Relaxed surfaces of Sr2Ga7Ge (P4mm)

Miller indices refer to the conventional cell with roughly a = 4.4 Å, c = 10.7 Å. A slab's termination, or an adsorbate's site, needn't be the most stable one. Unless it was free, the lattice is the bulk crystal's, which may come from another functional.

A (112) slab (28 Ga, 4 Ge and 8 Sr atoms), relaxed in r2SCAN+rVV10 with the first 20 atoms held:
40
Lattice="6.3359 0 0 0 12.1891 0 0 0 24.8266" pbc="T T F"
Ge 3.168 1.749 10.411
Ga 3.168 7.835 10.406
Sr 0 8.868 11.035
Ga 1.584 11.928 11.043
Ga 4.752 11.928 11.043
Sr 0 2.803 11.053
Ga 1.584 5.848 11.052
Ga 4.752 5.848 11.052
Ga 3.168 3.889 11.714
Ga 3.168 9.978 11.711
Ge 0 0.102 13.118
Ga 0 6.188 13.113
Sr 3.168 7.221 13.741
Ga 1.584 10.281 13.749
Ga 4.752 10.281 13.749
Sr 3.168 1.156 13.76
Ga 1.584 4.201 13.758
Ga 4.752 4.201 13.758
Ga 0 2.242 14.42
Ga 0 8.331 14.417
Ge 0 3.075 7.717
Ga 0 9.079 7.809
Ga 1.76 7.268 8.248
Ga 4.576 7.268 8.248
Ga 1.691 1.219 8.255
Ga 4.645 1.219 8.255
Sr 3.168 4.235 8.273
Sr 3.168 10.36 8.295
Ga 0 5.391 8.799
Ga 0 11.461 8.808
Ge 3.168 10.77 16.013
Ga 3.168 4.633 16.072
Sr 0 5.807 16.507
Ga 1.45 8.829 16.546
Ga 4.886 8.829 16.546
Sr 0 11.879 16.493
Ga 1.398 2.761 16.567
Ga 4.938 2.761 16.567
Ga 3.168 7.022 17.032
Ga 3.168 0.972 17.057

A (103) slab (28 Ga, 4 Ge and 8 Sr atoms), relaxed in r2SCAN+rVV10 with the first 20 atoms held:
40
Lattice="4.4802 0 0 0 17.0022 0 0 0 25.0174" pbc="T T F"
Ga 2.24 15.044 10.444
Ga 0 6.554 10.458
Ga 0 3.969 10.779
Ga 2.24 12.466 10.774
Sr 2.24 1.419 11.146
Sr 0 9.899 11.118
Ga 2.24 7.388 11.534
Ge 0 15.895 11.542
Ga 2.24 4.783 11.83
Ga 0 13.273 11.816
Ga 0 3.012 13.202
Ga 2.24 11.502 13.188
Ga 0 0.427 13.523
Ga 2.24 8.924 13.518
Sr 0 6.357 13.862
Sr 2.24 14.88 13.89
Ga 2.24 3.846 14.278
Ge 0 12.353 14.286
Ga 2.24 1.241 14.574
Ga 0 9.732 14.56
Ga 0 7.259 7.804
Ga 0 9.824 7.843
Ga 2.24 15.718 7.797
Ga 2.24 1.267 7.861
Sr 0 13.331 8.348
Sr 2.24 4.859 8.377
Ge 0 2.411 8.696
Ga 2.24 10.851 8.713
Ga 2.24 8.221 9.014
Ga 0 16.691 8.988
Ga 2.24 8.052 15.97
Ga 0 16.594 16.014
Ga 2.24 5.433 16.361
Ga 0 13.943 16.39
Sr 2.24 11.415 16.631
Sr 0 2.976 16.682
Ga 0 6.447 17.139
Ge 0 9.008 17.125
Ga 2.24 15.011 17.163
Ga 2.24 0.576 17.258

A (223) slab (56 Ga, 8 Ge and 16 Sr atoms), relaxed in r2SCAN+rVV10 with the first 32 atoms held:
80
Lattice="6.3359 0 0 3.168 22.8919 0 0 0 27.252" pbc="T T F"
Ga 1.584 3.817 11.458
Ga 4.752 3.817 11.458
Ga 3.168 7.996 11.624
Sr 6.336 0.793 11.819
Ga 6.336 16.501 12.023
Ga 4.752 20.641 12.171
Ga 7.92 20.641 12.171
Ga 3.168 1.949 12.347
Sr 3.168 17.601 12.525
Ge 6.336 10.458 12.748
Ga 4.752 14.605 12.899
Ga 7.92 14.605 12.899
Ga 6.336 18.784 13.065
Sr 3.168 11.582 13.26
Ga 6.336 4.398 13.464
Ga 1.584 8.537 13.612
Ga 4.752 8.537 13.612
Ga 6.336 12.738 13.788
Sr 3.168 5.498 13.966
Ge 3.168 21.247 14.189
Ga 1.584 2.501 14.34
Ga 4.752 2.501 14.34
Ga 6.336 6.68 14.506
Sr 6.336 22.37 14.701
Ga 3.168 15.186 14.905
Ga 4.752 19.325 15.053
Ga 7.92 19.325 15.053
Ga 6.336 0.634 15.229
Sr 6.336 16.286 15.407
Ge 3.168 9.143 15.63
Ga 4.752 13.29 15.781
Ga 7.92 13.29 15.781
Ga 6.336 6.625 8.021
Sr 3.168 7.981 8.342
Ge 6.336 0.685 8.485
Ga 1.809 4.891 8.524
Ga 4.527 4.891 8.524
Ga 6.336 8.993 8.845
Sr 3.168 1.876 8.92
Ga 6.336 3.123 9.29
Ga 3.168 17.494 9.278
Ga 4.884 21.817 9.269
Ga 7.787 21.817 9.269
Sr 6.336 18.792 9.635
Ge 3.168 11.658 9.812
Ga 4.943 15.756 9.91
Ga 7.729 15.756 9.91
Ga 3.168 19.959 10.007
Sr 6.336 12.733 10.311
Ga 1.6 9.853 10.632
Ga 4.736 9.853 10.632
Ga 3.168 5.682 10.699
Ga 3.168 14.015 10.71
Sr 6.336 6.776 11.259
Ge 6.336 22.555 11.414
Ga 3.168 17.481 15.872
Sr 6.336 10.355 16.021
Ga 1.53 7.273 16.548
Ga 4.806 7.273 16.548
Ga 3.168 3.048 16.586
Ga 3.168 11.445 16.562
Sr 6.336 4.22 16.836
Ga 1.402 1.291 17.342
Ga 4.934 1.291 17.342
Ge 6.336 20.024 17.255
Ga 3.168 5.421 17.527
Sr 3.168 21.199 17.587
Ga 6.336 14.022 17.999
Ga 4.588 18.202 17.987
Ga 8.084 18.202 17.987
Ga 6.336 22.48 18.005
Sr 3.168 15.277 18.31
Ge 6.336 8.298 18.519
Ga 1.843 12.279 18.673
Ga 4.493 12.279 18.673
Ga 6.336 16.495 18.689
Sr 3.168 9.152 18.952
Ga 1.328 6.174 19.243
Ga 5.008 6.174 19.243
Ga 6.336 10.69 19.426

A (215) slab (56 Ga, 8 Ge and 16 Sr atoms), relaxed in r2SCAN+rVV10 with the first 32 atoms held:
80
Lattice="10.018 0 0 0 14.4495 0 0 0 26.2413" pbc="T T F"
Sr 4.007 5.58 10.939
Sr 9.016 12.779 10.963
Ga 1.002 3.949 11.118
Ga 6.011 11.169 11.122
Ga 3.005 2.304 11.31
Ga 8.014 9.516 11.322
Ga 6.011 2.999 12.032
Ga 1.002 10.211 12.044
Ge 8.014 1.303 12.273
Ga 3.005 8.535 12.266
Sr 0 6.969 12.382
Sr 5.009 14.169 12.407
Ga 7.013 5.338 12.562
Ga 2.004 12.558 12.566
Ga 9.016 3.693 12.754
Ga 4.007 10.905 12.766
Ga 2.004 4.388 13.475
Ga 7.013 11.6 13.488
Ge 4.007 2.692 13.717
Ga 9.016 9.924 13.71
Sr 6.011 8.358 13.826
Sr 1.002 1.108 13.851
Ga 3.005 6.727 14.006
Ga 8.014 13.947 14.01
Ga 5.009 5.082 14.197
Ga 0 12.294 14.21
Ga 8.014 5.777 14.919
Ga 3.005 12.989 14.932
Ge 0 4.081 15.161
Ga 5.009 11.313 15.154
Sr 7.013 2.497 15.294
Sr 2.004 9.747 15.27
Ga 2.857 6.183 7.777
Ga 9.097 1.482 7.902
Ga 5.004 4.798 7.947
Ge 0.011 11.857 7.913
Ga 8.153 13.552 7.939
Ga 4.273 8.2 8.035
Sr 2.021 2.961 8.092
Sr 7.136 10.213 8.131
Ga 6.453 6.87 8.277
Ga 1.089 14.172 8.43
Ga 3.844 0.287 8.905
Ga 8.89 7.512 9.018
Ge 5.922 13.051 9.273
Ga 0.886 5.906 9.354
Ga 5.024 2.631 9.526
Sr 8.011 4.203 9.459
Ga 0.083 9.807 9.488
Sr 2.972 11.475 9.459
Ga 7.075 0.973 9.723
Ga 2.138 8.191 9.767
Ga 9.992 1.557 10.49
Ga 4.936 8.844 10.527
Ga 6.946 7.211 10.891
Ge 2.023 14.4 10.931
Ga 4.045 0.835 15.365
Ga 8.997 8.091 15.367
Ga 1.024 6.501 15.679
Ga 6.08 13.683 15.772
Ga 3.994 7.089 16.428
Ga 8.915 14.279 16.491
Sr 3.056 3.815 16.815
Ge 6.01 5.396 16.8
Ga 0.955 12.679 16.824
Sr 8.038 10.98 16.867
Ga 0.122 2.127 17.004
Ga 5.088 9.395 16.97
Ga 2.187 0.506 17.221
Ga 7.115 7.744 17.198
Ga 4.956 1.094 17.806
Ga 10.008 8.336 17.785
Sr 8.989 5.047 18.129
Ge 1.927 6.601 18.217
Sr 3.979 12.261 18.184
Ga 7.954 1.686 18.317
Ga 2.945 8.947 18.338
Ga 1.023 10.589 18.314
Ga 6.011 3.348 18.43
Ga 6.911 13.772 18.385

A (214) slab (49 Ga, 7 Ge and 14 Sr atoms), relaxed in r2SCAN+rVV10 with the first 25 atoms held:
70
Lattice="10.018 0 0 4.0072 13.14 0 0 0 26.5036" pbc="T T F"
Sr 7.013 1.371 11.671
Ge 10.018 2.961 11.712
Ga 8.014 4.672 11.659
Ga 10.018 11.228 11.669
Ga 8.014 12.893 11.652
Ga 9.016 6.939 12.442
Sr 12.022 8.58 12.444
Ga 11.02 5.283 12.453
Ga 5.009 10.149 12.5
Ga 13.023 11.839 12.463
Ga 10.018 0.975 13.24
Ga 4.007 5.894 13.246
Sr 3.005 2.593 13.259
Ge 6.011 4.183 13.3
Ga 6.011 12.45 13.257
Ga 7.013 6.505 14.04
Ga 5.009 8.161 14.03
Sr 8.014 9.802 14.031
Ga 11.02 11.372 14.088
Ga 9.016 13.062 14.051
Ga 8.014 0.533 14.845
Ga 6.011 2.197 14.828
Sr 9.016 3.815 14.847
Ga 10.018 7.117 14.834
Ge 2.004 5.405 14.888
Ga 4.836 8.328 7.814
Ga 7.027 7.065 7.854
Ga 6.266 10.347 8.262
Ga 8.484 9.034 8.393
Ge 7.993 0.833 8.557
Sr 9.145 12.301 8.555
Ga 6.064 2.448 8.682
Ga 7.042 4.743 9.076
Ga 9.133 3.041 9.204
Ga 10.909 9.555 9.172
Sr 10.018 6.245 9.255
Ga 2.885 7.924 9.305
Ga 1.859 3.518 9.816
Ga 12.117 11.756 9.905
Sr 0.975 0.239 10.016
Ge 3.913 1.838 10.033
Ga 4.173 10.116 9.988
Ga 2.991 5.755 10.696
Ga 5.022 4.133 10.762
Ga 6.947 10.659 10.812
Sr 5.975 7.397 10.955
Ga 8.952 8.985 10.999
Ga 10.992 9.352 15.501
Sr 3.99 10.975 15.5
Ga 0.931 1.101 15.667
Ga 3.023 7.743 15.661
Ga 7.02 12.552 15.764
Ga 2.11 3.269 16.496
Sr 5.051 4.972 16.52
Ga 5.981 8.244 16.48
Ga 4.164 1.66 16.653
Ge 8.003 6.535 16.652
Sr 10.048 12.021 17.22
Ga 6.851 2.214 17.288
Ga 7.096 10.446 17.296
Ga 9.148 8.808 17.361
Ga 8.855 0.588 17.474
Ga 11.955 9.313 17.934
Ga 10.088 2.799 17.974
Ga 8.056 4.321 18
Sr 10.992 6.05 17.958
Ge 3.907 7.574 18.2
Ga 4.92 9.9 18.545
Sr 1.763 0.022 18.654
Ga 12.995 11.477 18.686

A (205) slab (49 Ga, 7 Ge and 14 Sr atoms), relaxed in r2SCAN+rVV10 with the first 27 atoms held:
70
Lattice="4.4802 0 0 0 30.5862 0 0 0 26.8265" pbc="T T F"
Ga 0 7.21 11.5
Ga 2.24 22.503 11.5
Ga 2.24 1.323 11.748
Sr 2.24 25.93 11.896
Ga 2.24 19.965 12.06
Ga 0 14.048 12.276
Ga 2.24 29.341 12.276
Ge 0 23.449 12.518
Sr 0 17.439 12.633
Ga 0 11.502 12.827
Ga 2.24 5.569 13.025
Ga 0 20.862 13.025
Ga 2.24 14.975 13.273
Sr 2.24 8.996 13.422
Ga 2.24 3.031 13.585
Ga 2.24 12.407 13.801
Ga 0 27.701 13.801
Ge 0 6.515 14.043
Sr 0 0.505 14.159
Ga 0 25.155 14.353
Ga 0 3.929 14.551
Ga 2.24 19.222 14.551
Ga 2.24 28.628 14.798
Sr 2.24 22.649 14.947
Ga 2.24 16.684 15.111
Ga 0 10.767 15.326
Ga 2.24 26.06 15.326
Ga 0 3.409 7.836
Ga 0 0.841 7.976
Ga 2.24 4.403 8.626
Ga 2.24 25.427 8.619
Ga 2.24 22.893 8.797
Sr 2.24 29.038 8.784
Ga 2.24 1.833 9.193
Ge 0 26.643 9.336
Ga 0 17.059 9.392
Sr 0 20.586 9.547
Ga 0 14.501 9.566
Ga 2.24 8.769 9.899
Ga 0 23.974 9.905
Ga 2.24 18.164 10.151
Sr 2.24 12.192 10.341
Ga 2.24 6.265 10.371
Ga 0 0.387 10.642
Ga 2.24 15.577 10.708
Ge 0 9.765 10.96
Sr 0 3.771 11.146
Ga 0 28.396 11.232
Sr 0 14.252 15.635
Ge 0 20.226 15.65
Ga 0 8.269 16.016
Ga 2.24 2.385 16.124
Ga 0 17.596 16.101
Ga 2.24 11.759 16.347
Sr 2.24 5.753 16.498
Ga 2.24 30.396 16.722
Ga 0 24.573 16.904
Ga 2.24 9.14 17.04
Ge 0 3.448 17.181
Sr 0 27.983 17.28
Ga 0 0.885 17.408
Ga 2.24 16.094 17.646
Ga 0 21.992 17.568
Sr 2.24 19.478 18.018
Ga 2.24 25.673 18.079
Ga 2.24 23.116 18.229
Ga 2.24 13.511 18.269
Sr 0 11.13 18.562
Ge 0 17.118 18.724
Ga 0 14.573 18.921

A (114) slab (42 Ga, 6 Ge and 12 Sr atoms), relaxed in r2SCAN+rVV10 with the first 28 atoms held:
60
Lattice="6.3359 0 0 0 16.4014 0 0 0 27.5431" pbc="T T F"
Ga 1.584 1.287 11.744
Ga 4.752 1.287 11.744
Ga 3.168 7.416 11.718
Ga 1.584 9.476 11.73
Ga 4.752 9.476 11.73
Ga 0 15.62 11.723
Ga 0 3.375 11.79
Ge 3.168 11.582 11.798
Sr 3.168 4.143 12.725
Sr 0 12.366 12.752
Ga 0 4.968 13.729
Ga 1.584 7.029 13.742
Ga 4.752 7.029 13.742
Ga 3.168 13.173 13.734
Ga 3.168 0.927 13.802
Ge 0 9.134 13.809
Ga 1.584 15.24 13.755
Ga 4.752 15.24 13.755
Sr 0 1.695 14.736
Sr 3.168 9.918 14.763
Ga 3.168 2.52 15.74
Ga 0 10.725 15.745
Ga 1.584 4.581 15.753
Ga 4.752 4.581 15.753
Ge 3.168 6.687 15.821
Ga 1.584 12.793 15.767
Ga 4.752 12.793 15.767
Ga 0 14.881 15.813
Ga 1.879 6.127 7.557
Ga 4.457 6.127 7.557
Ga 0 4.455 7.745
Ga 0 7.861 7.846
Sr 3.168 9.004 8.721
Sr 0 0.823 8.849
Ga 3.168 1.452 9.448
Ga 0 9.863 9.526
Ga 1.681 11.932 9.577
Ga 4.655 11.932 9.577
Ga 1.65 3.633 9.683
Ga 4.686 3.633 9.683
Ge 0 13.936 9.716
Ga 3.168 5.743 9.867
Sr 3.168 14.773 10.683
Sr 0 6.524 10.818
Sr 3.168 15.801 16.724
Sr 0 7.511 16.852
Ga 0 0.113 17.651
Ga 1.55 2.158 17.793
Ga 4.786 2.158 17.793
Ge 0 4.33 17.945
Ga 3.168 8.431 17.946
Ga 1.445 10.436 17.894
Ga 4.891 10.436 17.894
Ga 3.168 12.441 18.059
Sr 3.168 4.956 18.702
Sr 0 13.431 18.838
Ga 3.168 14.457 19.662
Ga 1.43 16.35 19.836
Ga 4.906 16.35 19.836
Ge 3.168 1.872 19.937

A (102) slab (28 Ga, 4 Ge and 8 Sr atoms), relaxed in r2SCAN+rVV10 with the first 16 atoms held:
40
Lattice="4.4802 0 0 0 13.7374 0 0 0 28.9723" pbc="T T F"
Ga 0 12.805 11.927
Ga 2.24 2.568 11.984
Ga 2.24 0.075 12.794
Ga 2.24 6.93 12.782
Sr 2.24 10.38 12.796
Ga 2.24 4.47 13.621
Ge 0 7.983 13.688
Sr 0 2.024 14.471
Ga 0 5.469 14.48
Ga 0 12.351 14.492
Ga 0 9.883 15.323
Ga 2.24 13.383 15.38
Ga 2.24 4.008 16.178
Sr 2.24 7.458 16.192
Ga 2.24 10.89 16.19
Ga 2.24 1.548 17.017
Ga 0 4.105 7.893
Ga 0 1.568 8.259
Ga 2.24 5.23 8.553
Ga 2.24 2.754 9.397
Ga 2.24 9.711 9.366
Sr 2.24 13.111 9.36
Ga 2.24 7.267 10.065
Ge 0 10.845 10.255
Ga 0 1.539 10.981
Ga 0 8.319 11.008
Sr 0 4.918 11.112
Ge 0 5.109 17.17
Sr 0 12.927 17.798
Ga 0 2.539 17.929
Ga 0 9.45 17.877
Ga 2.24 10.562 18.78
Ga 0 7.057 18.877
Ga 2.24 1.236 19.599
Sr 2.24 4.596 19.605
Ga 2.24 8.033 19.763
Ga 2.24 12.492 20.488
Ge 0 2.372 20.603
Sr 0 10.153 21.043
Ga 0 13.606 21.05

A (212) slab (42 Ga, 6 Ge and 12 Sr atoms), relaxed in r2SCAN+rVV10 with the first 22 atoms held:
60
Lattice="10.018 0 0 2.0036 11.1574 0 0 0 26.5879" pbc="T T F"
Ga 3.005 5.117 11.44
Ga 6.011 7.988 11.408
Ga 5.009 1.185 11.879
Ga 11.02 6.747 11.886
Sr 9.016 9.534 11.887
Ga 3.005 2.775 12.341
Ge 2.004 11.046 12.378
Ga 8.014 1.545 12.814
Sr 6.011 4.348 12.809
Ga 4.007 7.107 12.821
Ga 9.016 5.836 13.31
Ga 2.004 8.708 13.278
Ga 1.002 1.905 13.749
Ga 7.013 7.467 13.756
Sr 5.009 10.254 13.757
Ge 6.011 0.608 14.248
Ga 9.016 3.495 14.211
Ga 4.007 2.265 14.684
Sr 2.004 5.068 14.679
Ga 10.018 7.827 14.691
Ga 8.014 9.427 15.148
Ga 5.009 6.556 15.18
Ga 0.956 3.939 8.036
Ga 8.958 5.389 8.301
Sr 7.059 8.168 8.313
Ga 5.226 11.028 8.265
Ga 1.207 1.488 8.639
Ge 9.823 9.854 8.604
Ga 5.785 0.226 8.981
Ga 2.168 5.909 9.048
Sr 4.029 3.103 9.063
Ga 10.099 7.451 9.381
Ga 6.917 4.61 9.58
Ga 9.007 0.616 9.72
Ga 4.817 6.205 9.883
Sr 2.954 9.058 9.901
Ga 7.003 2.145 10.32
Ge 5.985 10.322 10.67
Ga 2.073 0.839 10.967
Ga 8.14 6.453 10.958
Sr 9.955 3.569 11.07
Sr 11.07 11.014 15.504
Ga 6.96 2.605 15.629
Ga 2.897 8.124 15.64
Ga 4.979 4.224 15.951
Ge 2.006 1.296 16.288
Sr 8.039 5.583 16.634
Ga 6.164 8.411 16.672
Ga 9.967 2.868 16.79
Ga 4.096 9.983 17.028
Ga 10.931 7.175 17.273
Sr 5.013 0.364 17.486
Ga 8.814 8.692 17.556
Ga 3.268 3.19 17.681
Ge 7.84 1.916 17.939
Ga 1.24 4.728 17.862
Ga 5.881 3.6 18.345
Sr 4.007 6.431 18.28
Ga 2.081 9.219 18.315
Ga 10.059 10.635 18.553

A (113) slab (35 Ga, 5 Ge and 10 Sr atoms), relaxed in r2SCAN+rVV10 with the first 20 atoms held:
50
Lattice="6.3359 0 0 3.168 14.098 0 0 0 26.7821" pbc="T T F"
Sr 3.168 5.531 11.186
Ge 6.336 10.627 11.548
Ga 4.752 8.533 11.781
Ga 7.92 8.533 11.781
Ga 6.336 6.491 12.062
Sr 3.168 11.539 12.38
Ga 3.168 2.503 12.711
Ga 1.584 0.429 12.963
Ga 4.752 0.429 12.963
Ga 6.336 12.477 13.237
Sr 6.336 3.396 13.526
Ge 3.168 8.491 13.887
Ga 1.584 6.397 14.121
Ga 4.752 6.397 14.121
Ga 3.168 4.356 14.402
Sr 6.336 9.403 14.72
Ga 6.336 0.367 15.051
Ga 4.752 12.391 15.303
Ga 7.92 12.391 15.303
Ga 3.168 10.342 15.577
Sr 6.336 1.475 7.777
Ga 3.168 6.316 8.109
Ga 3.168 2.366 8.195
Ga 1.436 4.426 8.249
Ga 4.901 4.427 8.249
Sr 6.336 7.472 8.829
Ge 3.169 12.533 9.131
Ga 4.875 10.557 9.295
Ga 7.796 10.557 9.295
Ga 3.169 8.541 9.47
Sr 6.336 13.56 9.981
Ga 1.654 2.515 10.533
Ga 4.682 2.515 10.534
Ga 6.336 4.544 10.481
Ga 6.335 0.401 10.824
Sr 3.168 1.385 15.806
Ge 6.335 6.46 16.397
Ga 1.611 4.329 16.537
Ga 4.725 4.33 16.537
Ga 6.335 2.309 16.589
Sr 3.167 7.352 17.228
Ga 6.337 12.43 17.634
Ga 4.551 10.49 17.773
Ga 8.123 10.491 17.776
Ga 6.337 8.627 17.963
Sr 3.169 13.571 18.278
Ge 3.167 4.413 18.742
Ga 1.387 2.498 18.834
Ga 4.949 2.498 18.835
Ga 3.168 0.623 18.907
